Relaxed structures from a DFT study of AlHMe2 adsorbed on Ru(0001), with a quarter layer of O in hcp hollows (2×2)

They can include metastable forms and reference structures, such as a clean host or a free molecule. Learned potentials proposed many of the starting structures, and made any amorphous part.

A slab (AlC2H7O4Ru64), relaxed in r2SCAN+rVV10 with the first 32 atoms held:
78
Lattice="10.788 0 0 -5.394 9.3427 0 0 0 28" pbc="T T F"
Ru 0 1.557 5
Ru 2.697 1.557 5
Ru 5.394 1.557 5
Ru 8.091 1.557 5
Ru -1.349 3.893 5
Ru 1.349 3.893 5
Ru 4.045 3.893 5
Ru 6.743 3.893 5
Ru -2.697 6.229 5
Ru 0 6.229 5
Ru 2.697 6.229 5
Ru 5.394 6.229 5
Ru -4.045 8.564 5
Ru -1.349 8.564 5
Ru 1.349 8.564 5
Ru 4.045 8.564 5
Ru 1.349 0.779 7.126
Ru 4.045 0.779 7.126
Ru 6.743 0.779 7.126
Ru 9.44 0.779 7.126
Ru 0 3.114 7.126
Ru 2.697 3.114 7.126
Ru 5.394 3.114 7.126
Ru 8.091 3.114 7.126
Ru -1.349 5.45 7.126
Ru 1.349 5.45 7.126
Ru 4.045 5.45 7.126
Ru 6.743 5.45 7.126
Ru -2.697 7.786 7.126
Ru 0 7.786 7.126
Ru 2.697 7.786 7.126
Ru 5.394 7.786 7.126
Ru 0.007 1.554 9.217
Ru 5.402 1.553 9.217
Ru 1.319 3.907 9.248
Ru -2.69 6.226 9.217
Ru 2.703 6.224 9.223
Ru 2.701 1.533 9.267
Ru 8.096 1.524 9.278
Ru -1.324 3.9 9.275
Ru 4.078 3.903 9.251
Ru 6.723 3.905 9.27
Ru -0.004 6.205 9.257
Ru 5.407 6.206 9.257
Ru -4.02 8.578 9.278
Ru -1.37 8.581 9.275
Ru 1.377 8.573 9.268
Ru 4.021 8.576 9.266
Ru 2.698 3.143 11.306
Ru 8.09 3.112 11.272
Ru 1.269 5.418 11.329
Ru 4.136 5.414 11.332
Ru 0.007 7.781 11.264
Ru 5.388 7.78 11.264
Ru 1.43 0.729 11.366
Ru 3.973 0.734 11.362
Ru 6.833 0.717 11.366
Ru 9.357 0.722 11.365
Ru -0.008 3.202 11.359
Ru 5.403 3.204 11.357
Ru -1.264 5.401 11.357
Ru 6.666 5.407 11.356
Ru 2.697 7.846 11.377
Ru -2.696 7.877 11.364
O -0.014 1.55 12.479
O 5.42 1.553 12.477
O -2.69 6.217 12.483
O 2.704 6.152 12.66
H 2.696 3.003 12.969
Al 2.702 4.692 13.835
H 0.273 5.386 14.426
H 5.111 5.418 14.462
H 0.488 3.653 14.647
H 4.951 3.67 14.581
C 0.979 4.623 14.77
C 4.431 4.615 14.762
H 4.277 4.703 15.843
H 1.131 4.779 15.843

A slab (AlC2H7O4Ru64), relaxed in r2SCAN+rVV10 with the first 32 atoms held:
78
Lattice="10.788 0 0 -5.394 9.3427 0 0 0 28" pbc="T T F"
Ru 0 1.557 5
Ru 2.697 1.557 5
Ru 5.394 1.557 5
Ru 8.091 1.557 5
Ru -1.349 3.893 5
Ru 1.349 3.893 5
Ru 4.045 3.893 5
Ru 6.743 3.893 5
Ru -2.697 6.229 5
Ru 0 6.229 5
Ru 2.697 6.229 5
Ru 5.394 6.229 5
Ru -4.045 8.564 5
Ru -1.349 8.564 5
Ru 1.349 8.564 5
Ru 4.045 8.564 5
Ru 1.349 0.779 7.126
Ru 4.045 0.779 7.126
Ru 6.743 0.779 7.126
Ru 9.44 0.779 7.126
Ru 0 3.114 7.126
Ru 2.697 3.114 7.126
Ru 5.394 3.114 7.126
Ru 8.091 3.114 7.126
Ru -1.349 5.45 7.126
Ru 1.349 5.45 7.126
Ru 4.045 5.45 7.126
Ru 6.743 5.45 7.126
Ru -2.697 7.786 7.126
Ru 0 7.786 7.126
Ru 2.697 7.786 7.126
Ru 5.394 7.786 7.126
Ru 0.002 1.558 9.216
Ru 5.396 1.559 9.225
Ru -1.319 3.9 9.241
Ru -2.697 6.232 9.2
Ru 0.025 6.205 9.225
Ru 2.703 6.22 9.24
Ru 2.698 1.518 9.275
Ru 8.097 1.526 9.254
Ru 1.319 3.9 9.264
Ru 4.058 3.902 9.263
Ru 6.725 3.924 9.255
Ru 5.402 6.187 9.281
Ru -4.023 8.564 9.268
Ru -1.377 8.582 9.258
Ru 1.368 8.582 9.267
Ru 4.025 8.578 9.275
Ru -0.011 7.776 11.244
Ru 2.672 3.098 11.263
Ru 5.373 3.125 11.313
Ru 8.071 3.106 11.34
Ru -1.268 5.447 11.287
Ru 1.256 5.404 11.344
Ru 5.397 7.792 11.266
Ru 1.43 0.712 11.365
Ru 3.948 0.711 11.367
Ru 6.82 0.723 11.362
Ru 9.361 0.728 11.36
Ru 0.001 3.195 11.375
Ru 4.096 5.399 11.39
Ru -2.705 7.829 11.367
Ru 2.687 7.883 11.351
Ru 6.629 5.405 11.457
O 0.023 1.534 12.493
O 5.363 1.516 12.497
O 2.619 6.255 12.484
O -2.617 6.173 12.699
H 7.875 2.831 12.981
C 5.546 5.254 13.344
Al -2.185 4.491 13.395
H 4.442 5.282 13.466
H 5.827 4.327 13.855
H 5.912 6.123 13.899
C -1.928 4.461 15.31
H -1.392 3.56 15.616
H -1.356 5.331 15.639
H 7.902 4.472 15.836

A slab (AlC2H7O4Ru64), relaxed in r2SCAN+rVV10 with the first 32 atoms held:
78
Lattice="10.788 0 0 -5.394 9.3427 0 0 0 28" pbc="T T F"
Ru 0 1.557 5
Ru 2.697 1.557 5
Ru 5.394 1.557 5
Ru 8.091 1.557 5
Ru -1.349 3.893 5
Ru 1.349 3.893 5
Ru 4.045 3.893 5
Ru 6.743 3.893 5
Ru -2.697 6.229 5
Ru 0 6.229 5
Ru 2.697 6.229 5
Ru 5.394 6.229 5
Ru -4.045 8.564 5
Ru -1.349 8.564 5
Ru 1.349 8.564 5
Ru 4.045 8.564 5
Ru 1.349 0.779 7.126
Ru 4.045 0.779 7.126
Ru 6.743 0.779 7.126
Ru 9.44 0.779 7.126
Ru 0 3.114 7.126
Ru 2.697 3.114 7.126
Ru 5.394 3.114 7.126
Ru 8.091 3.114 7.126
Ru -1.349 5.45 7.126
Ru 1.349 5.45 7.126
Ru 4.045 5.45 7.126
Ru 6.743 5.45 7.126
Ru -2.697 7.786 7.126
Ru 0 7.786 7.126
Ru 2.697 7.786 7.126
Ru 5.394 7.786 7.126
Ru 5.396 1.548 9.218
Ru 0.006 1.553 9.227
Ru -1.321 3.899 9.248
Ru -2.694 6.231 9.213
Ru 2.701 6.222 9.214
Ru -4.034 8.585 9.246
Ru -1.374 8.585 9.243
Ru 1.374 8.573 9.243
Ru 2.712 1.524 9.265
Ru 8.094 1.529 9.264
Ru 1.33 3.908 9.274
Ru 4.073 3.906 9.275
Ru 6.724 3.909 9.256
Ru 0.004 6.19 9.253
Ru 5.397 6.199 9.263
Ru 4.021 8.568 9.264
Ru 8.096 3.126 11.249
Ru 6.835 0.732 11.343
Ru 9.345 0.725 11.347
Ru 2.7 3.1 11.304
Ru -0.014 3.209 11.344
Ru 5.42 3.22 11.348
Ru -2.73 7.832 11.321
Ru 0.001 7.787 11.331
Ru 5.408 7.784 11.254
Ru 1.41 0.73 11.387
Ru 3.966 0.758 11.443
Ru -1.284 5.392 11.352
Ru 1.281 5.399 11.364
Ru 4.14 5.405 11.357
Ru 6.687 5.424 11.37
Ru 2.702 7.868 11.352
O -0.076 1.581 12.477
O 5.503 1.61 12.487
O 2.723 6.205 12.483
O -2.667 6.213 12.711
H 0.423 7.952 12.928
C 2.772 1.671 13.136
H 2.671 2.801 13.265
Al -1.27 7.208 13.391
H 1.879 1.254 13.616
H 3.631 1.414 13.761
C -1.307 7.362 15.319
H -2.331 7.475 15.684
H -0.719 8.215 15.663
H -0.891 6.465 15.785

The free adsorbate (AlC2H7), relaxed in r2SCAN+rVV10:
10
AlC2H7
Al -0.005 -0.281 -0.635
H -0.02 -0.91 -2.097
C -1.707 0.117 0.226
H -2.337 0.746 -0.41
H -1.606 0.616 1.192
H -2.279 -0.802 0.391
C 1.712 0.069 0.216
H 1.632 0.333 1.272
H 2.387 -0.787 0.132
H 2.223 0.898 -0.286

A slab (AlC2H7O4Ru64), relaxed in rev-vdW-DF2 with the first 32 atoms held:
78
Lattice="10.8452 0 0 -5.4226 9.3922 0 0 0 28.1484" pbc="T T F"
Ru 0 1.565 5.027
Ru 2.711 1.565 5.027
Ru 5.423 1.565 5.027
Ru 8.134 1.565 5.027
Ru -1.356 3.914 5.027
Ru 1.356 3.914 5.027
Ru 4.066 3.914 5.027
Ru 6.779 3.914 5.027
Ru -2.711 6.262 5.027
Ru 0 6.262 5.027
Ru 2.711 6.262 5.027
Ru 5.423 6.262 5.027
Ru -4.066 8.609 5.027
Ru -1.356 8.609 5.027
Ru 1.356 8.609 5.027
Ru 4.066 8.609 5.027
Ru 1.356 0.783 7.164
Ru 4.066 0.783 7.164
Ru 6.779 0.783 7.164
Ru 9.49 0.783 7.164
Ru 0 3.131 7.164
Ru 2.711 3.131 7.164
Ru 5.423 3.131 7.164
Ru 8.134 3.131 7.164
Ru -1.356 5.479 7.164
Ru 1.356 5.479 7.164
Ru 4.066 5.479 7.164
Ru 6.779 5.479 7.164
Ru -2.711 7.827 7.164
Ru 0 7.827 7.164
Ru 2.711 7.827 7.164
Ru 5.423 7.827 7.164
Ru 2.714 1.543 9.316
Ru 8.138 1.534 9.324
Ru 0.006 1.562 9.268
Ru 5.43 1.562 9.267
Ru -1.333 3.921 9.321
Ru 1.328 3.926 9.296
Ru 4.098 3.924 9.298
Ru 6.76 3.925 9.316
Ru -0.004 6.24 9.305
Ru 5.434 6.241 9.304
Ru -2.705 6.26 9.268
Ru 2.717 6.258 9.271
Ru -4.044 8.623 9.326
Ru -1.375 8.625 9.323
Ru 1.381 8.617 9.316
Ru 4.045 8.62 9.313
Ru 8.133 3.128 11.333
Ru 0.007 7.822 11.327
Ru 5.416 7.821 11.327
Ru 1.436 0.734 11.427
Ru 3.996 0.739 11.422
Ru 6.868 0.723 11.426
Ru 9.409 0.729 11.425
Ru -0.01 3.215 11.416
Ru 2.712 3.16 11.366
Ru 5.432 3.218 11.415
Ru -1.272 5.43 11.416
Ru 1.281 5.449 11.387
Ru 4.153 5.445 11.391
Ru 6.703 5.438 11.414
Ru -2.711 7.916 11.424
Ru 2.71 7.881 11.436
O -0.013 1.559 12.547
O 5.447 1.562 12.545
O -2.705 6.249 12.55
O 2.717 6.185 12.728
H 2.719 3.042 13.044
Al 2.713 4.727 13.936
H 0.276 5.431 14.535
H 5.188 5.363 14.47
H 0.481 3.678 14.723
H 4.887 3.652 14.831
C 0.978 4.65 14.868
C 4.444 4.66 14.877
H 4.294 4.911 15.941
H 1.137 4.785 15.951

A slab (AlC2H7O4Ru64), relaxed in vdW-DF2 with the first 32 atoms held:
78
Lattice="11.1785 0 0 -5.5893 9.6809 0 0 0 29.0136" pbc="T T F"
Ru 0 1.613 5.181
Ru 2.795 1.613 5.181
Ru 5.589 1.613 5.181
Ru 8.384 1.613 5.181
Ru -1.398 4.034 5.181
Ru 1.398 4.034 5.181
Ru 4.191 4.034 5.181
Ru 6.987 4.034 5.181
Ru -2.795 6.455 5.181
Ru 0 6.455 5.181
Ru 2.795 6.455 5.181
Ru 5.589 6.455 5.181
Ru -4.191 8.874 5.181
Ru -1.398 8.874 5.181
Ru 1.398 8.874 5.181
Ru 4.191 8.874 5.181
Ru 1.398 0.807 7.384
Ru 4.191 0.807 7.384
Ru 6.987 0.807 7.384
Ru 9.782 0.807 7.384
Ru 0 3.227 7.384
Ru 2.795 3.227 7.384
Ru 5.589 3.227 7.384
Ru 8.384 3.227 7.384
Ru -1.398 5.647 7.384
Ru 1.398 5.647 7.384
Ru 4.191 5.647 7.384
Ru 6.987 5.647 7.384
Ru -2.795 8.068 7.384
Ru 0 8.068 7.384
Ru 2.795 8.068 7.384
Ru 5.589 8.068 7.384
Ru 0.005 1.609 9.544
Ru 5.596 1.609 9.544
Ru -2.789 6.454 9.541
Ru 2.797 1.59 9.61
Ru 8.388 1.575 9.616
Ru -1.371 4.044 9.609
Ru 1.366 4.042 9.585
Ru 4.226 4.04 9.588
Ru 6.963 4.048 9.604
Ru -0.007 6.432 9.592
Ru 5.602 6.432 9.591
Ru 2.8 6.453 9.551
Ru -4.165 8.892 9.616
Ru -1.422 8.894 9.612
Ru 1.43 8.882 9.607
Ru 4.163 8.886 9.603
Ru 8.382 3.224 11.673
Ru 2.794 3.279 11.716
Ru 1.3 5.611 11.727
Ru 4.302 5.605 11.732
Ru 0.008 8.065 11.668
Ru 5.58 8.064 11.668
Ru 7.092 0.733 11.786
Ru 9.686 0.739 11.784
Ru 1.492 0.753 11.783
Ru 4.108 0.759 11.778
Ru -0.015 3.329 11.769
Ru 5.603 3.332 11.767
Ru -1.298 5.595 11.77
Ru 6.897 5.603 11.768
Ru 2.794 8.133 11.803
Ru -2.795 8.175 11.778
O -0.015 1.613 12.886
O 5.618 1.616 12.883
O -2.787 6.441 12.889
O 2.802 6.314 13.109
H 2.792 3.485 13.443
Al 2.796 5.049 14.497
H 0.352 5.753 15.059
H 5.231 5.757 15.092
H 0.559 4.018 15.295
H 5.046 4.011 15.255
C 1.048 4.989 15.422
C 4.545 4.97 15.421
H 1.184 5.15 16.496
H 4.405 5.084 16.502

A slab (AlC2H7O4Ru64), relaxed in rev-vdW-DF2 with the first 32 atoms held:
78
Lattice="10.8452 0 0 -5.4226 9.3922 0 0 0 28.1484" pbc="T T F"
Ru 0 1.565 5.027
Ru 2.711 1.565 5.027
Ru 5.423 1.565 5.027
Ru 8.134 1.565 5.027
Ru -1.356 3.914 5.027
Ru 1.356 3.914 5.027
Ru 4.066 3.914 5.027
Ru 6.779 3.914 5.027
Ru -2.711 6.262 5.027
Ru 0 6.262 5.027
Ru 2.711 6.262 5.027
Ru 5.423 6.262 5.027
Ru -4.066 8.609 5.027
Ru -1.356 8.609 5.027
Ru 1.356 8.609 5.027
Ru 4.066 8.609 5.027
Ru 1.356 0.783 7.164
Ru 4.066 0.783 7.164
Ru 6.779 0.783 7.164
Ru 9.49 0.783 7.164
Ru 0 3.131 7.164
Ru 2.711 3.131 7.164
Ru 5.423 3.131 7.164
Ru 8.134 3.131 7.164
Ru -1.356 5.479 7.164
Ru 1.356 5.479 7.164
Ru 4.066 5.479 7.164
Ru 6.779 5.479 7.164
Ru -2.711 7.827 7.164
Ru 0 7.827 7.164
Ru 2.711 7.827 7.164
Ru 5.423 7.827 7.164
Ru 2.726 1.534 9.312
Ru 8.137 1.539 9.311
Ru 0.007 1.562 9.277
Ru 5.424 1.557 9.269
Ru -1.33 3.919 9.297
Ru 1.338 3.929 9.321
Ru 4.093 3.926 9.322
Ru 6.761 3.928 9.304
Ru 0.004 6.225 9.302
Ru 5.426 6.235 9.31
Ru -2.708 6.262 9.263
Ru 2.715 6.255 9.264
Ru -4.057 8.629 9.293
Ru -1.379 8.63 9.291
Ru 1.38 8.618 9.291
Ru 4.044 8.612 9.312
Ru 8.138 3.141 11.312
Ru 5.436 7.826 11.317
Ru 1.416 0.733 11.441
Ru 6.87 0.737 11.403
Ru 9.398 0.731 11.407
Ru 2.715 3.119 11.366
Ru -0.014 3.225 11.404
Ru 5.449 3.235 11.408
Ru -1.293 5.423 11.41
Ru 1.291 5.429 11.422
Ru 4.16 5.435 11.416
Ru 6.729 5.457 11.428
Ru 0 7.827 11.389
Ru -2.745 7.873 11.38
Ru 2.717 7.908 11.413
Ru 3.989 0.765 11.502
O -0.074 1.589 12.544
O 5.535 1.618 12.556
O 2.738 6.24 12.551
O -2.678 6.243 12.776
H 0.433 7.98 12.998
C 2.796 1.69 13.198
H 2.683 2.828 13.329
Al -1.286 7.274 13.466
H 1.9 1.263 13.682
H 3.663 1.443 13.832
C -1.332 7.438 15.404
H -0.733 8.297 15.741
H -2.364 7.562 15.764
H -0.918 6.534 15.876

A slab (AlC2H7O4Ru64), relaxed in vdW-DF2 with the first 32 atoms held:
78
Lattice="11.1785 0 0 -5.5893 9.6809 0 0 0 29.0136" pbc="T T F"
Ru 0 1.613 5.181
Ru 2.795 1.613 5.181
Ru 5.589 1.613 5.181
Ru 8.384 1.613 5.181
Ru -1.398 4.034 5.181
Ru 1.398 4.034 5.181
Ru 4.191 4.034 5.181
Ru 6.987 4.034 5.181
Ru -2.795 6.455 5.181
Ru 0 6.455 5.181
Ru 2.795 6.455 5.181
Ru 5.589 6.455 5.181
Ru -4.191 8.874 5.181
Ru -1.398 8.874 5.181
Ru 1.398 8.874 5.181
Ru 4.191 8.874 5.181
Ru 1.398 0.807 7.384
Ru 4.191 0.807 7.384
Ru 6.987 0.807 7.384
Ru 9.782 0.807 7.384
Ru 0 3.227 7.384
Ru 2.795 3.227 7.384
Ru 5.589 3.227 7.384
Ru 8.384 3.227 7.384
Ru -1.398 5.647 7.384
Ru 1.398 5.647 7.384
Ru 4.191 5.647 7.384
Ru 6.987 5.647 7.384
Ru -2.795 8.068 7.384
Ru 0 8.068 7.384
Ru 2.795 8.068 7.384
Ru 5.589 8.068 7.384
Ru 0.003 1.613 9.547
Ru 5.587 1.602 9.548
Ru -2.791 6.448 9.544
Ru 2.802 6.449 9.539
Ru 2.834 1.571 9.614
Ru 8.395 1.584 9.603
Ru -1.361 4.037 9.593
Ru 4.228 4.046 9.617
Ru 1.381 4.053 9.613
Ru 6.972 4.055 9.591
Ru 0.013 6.422 9.595
Ru 5.599 6.419 9.597
Ru -4.175 8.888 9.553
Ru -1.416 8.898 9.565
Ru 1.415 8.884 9.595
Ru 4.159 8.882 9.598
Ru 5.602 8.061 11.645
Ru 1.423 0.737 11.725
Ru 2.802 3.211 11.697
Ru 8.39 3.243 11.656
Ru -0.021 8.061 11.749
Ru -2.847 8.155 11.702
Ru 9.675 0.748 11.767
Ru 7.091 0.756 11.757
Ru -0.008 3.339 11.765
Ru 5.635 3.351 11.765
Ru -1.305 5.587 11.752
Ru 1.319 5.591 11.772
Ru 4.313 5.599 11.774
Ru 6.94 5.632 11.797
Ru 2.797 8.164 11.768
Ru 4.051 0.82 11.977
O -0.021 1.624 12.883
O 5.746 1.681 12.914
O 2.82 6.427 12.883
O -2.634 6.488 13.175
H 0.17 7.906 13.467
C 3.121 1.782 13.808
H 2.822 2.864 13.786
Al -1.56 7.806 13.905
H 2.276 1.248 14.24
H 3.989 1.742 14.464
C -1.763 8.201 15.81
H -2.814 8.355 16.066
H -1.205 9.1 16.08
H -1.387 7.374 16.419
